Relaxed point defects in W8Cr (I4/mmm)

Each is one defect in a periodic cell, named by the atoms that it adds and removes. Nearby atoms may have rearranged, and its site needn't be the most stable one. Unless it was free, the lattice is the bulk crystal's, which may come from another functional.

Mn in place of one W atom (Cr6MnW47, net moment 3.7 μB), relaxed in r2SCAN:
54
Lattice="0 -9.4136 0 9.4136 0 0 0 0 9.4291" pbc="T T T"
W 3.121 -9.397 0
W 6.288 -9.412 0
W 0.017 -6.293 0
Mn 3.185 -6.229 0
W 6.215 -6.244 0
W 3.17 -3.199 0
W 6.248 -3.166 0
W 0.001 -3.125 0
Cr 9.412 -0.002 0
W 1.539 -7.874 1.573
W 7.871 -7.872 1.57
W 4.709 -7.832 1.574
W 1.582 -4.705 1.574
Cr 4.722 -4.692 1.593
W 7.828 -4.708 1.571
W 4.706 -1.586 1.571
W 1.541 -1.542 1.57
W 7.873 -1.541 1.569
W 0 -6.293 3.141
W 3.164 -6.25 3.119
W 6.244 -6.249 3.142
W 3.165 -3.17 3.142
W 6.249 -3.165 3.143
W 0.001 -3.122 3.142
Cr -0.001 -0.001 3.143
W 3.12 0 3.141
W 6.291 0.001 3.142
W 1.54 -7.873 4.715
W 7.871 -7.872 4.715
W 4.703 -7.826 4.715
W 1.588 -4.71 4.715
Cr 4.71 -4.704 4.715
W 7.831 -4.711 4.715
W 4.703 -1.583 4.715
W 1.542 -1.543 4.715
W 7.87 -1.544 4.715
W 0 -6.293 6.288
W 3.164 -6.25 6.31
W 6.244 -6.249 6.288
W 3.165 -3.17 6.288
W 6.249 -3.165 6.286
W 0.001 -3.122 6.287
Cr -0.001 -0.001 6.286
W 3.12 0 6.288
W 6.291 0.001 6.287
Cr 4.722 -4.692 7.836
W 1.539 -7.874 7.856
W 7.871 -7.872 7.859
W 4.709 -7.832 7.855
W 1.582 -4.705 7.855
W 7.828 -4.708 7.858
W 4.706 -1.586 7.858
W 1.541 -1.542 7.859
W 7.873 -1.541 7.86

Mn in place of one Cr atom (Cr5MnW48, net moment 3.2 μB), relaxed in r2SCAN:
54
Lattice="0 -9.4136 0 9.4136 0 0 0 0 9.4291" pbc="T T T"
W 0 -6.304 0
W 3.167 -6.246 0
W 6.246 -6.246 0
W 3.167 -3.167 0
W 6.246 -3.167 0
W 0 -3.11 0
Mn 0 0 0
W 3.11 0 0
W 6.304 0 0
W 1.555 -7.859 1.589
W 7.859 -7.859 1.589
W 4.707 -7.827 1.571
W 1.586 -4.707 1.571
Cr 4.707 -4.707 1.571
W 7.827 -4.707 1.571
W 1.555 -1.555 1.589
W 4.707 -1.586 1.571
W 7.859 -1.555 1.589
W 0 -6.292 3.145
W 3.167 -6.247 3.143
W 6.247 -6.247 3.143
W 3.167 -3.167 3.143
W 6.247 -3.167 3.143
W 0 -3.122 3.145
Cr 0 0 3.141
W 3.122 0 3.145
W 6.292 0 3.145
W 1.543 -7.871 4.715
W 7.871 -7.871 4.715
W 4.707 -7.828 4.715
W 1.586 -4.707 4.715
Cr 4.707 -4.707 4.715
W 7.828 -4.707 4.715
W 4.707 -1.586 4.715
W 1.543 -1.543 4.715
W 7.871 -1.543 4.715
W 0 -6.292 6.284
W 3.167 -6.247 6.286
W 6.247 -6.247 6.286
W 3.167 -3.167 6.286
W 6.247 -3.167 6.286
W 0 -3.122 6.284
Cr 0 0 6.288
W 3.122 0 6.284
W 6.292 0 6.284
W 1.555 -7.859 7.84
W 7.859 -7.859 7.84
W 1.555 -1.555 7.84
W 7.859 -1.555 7.84
W 4.707 -7.827 7.858
W 1.586 -4.707 7.858
Cr 4.707 -4.707 7.858
W 7.827 -4.707 7.858
W 4.707 -1.586 7.858
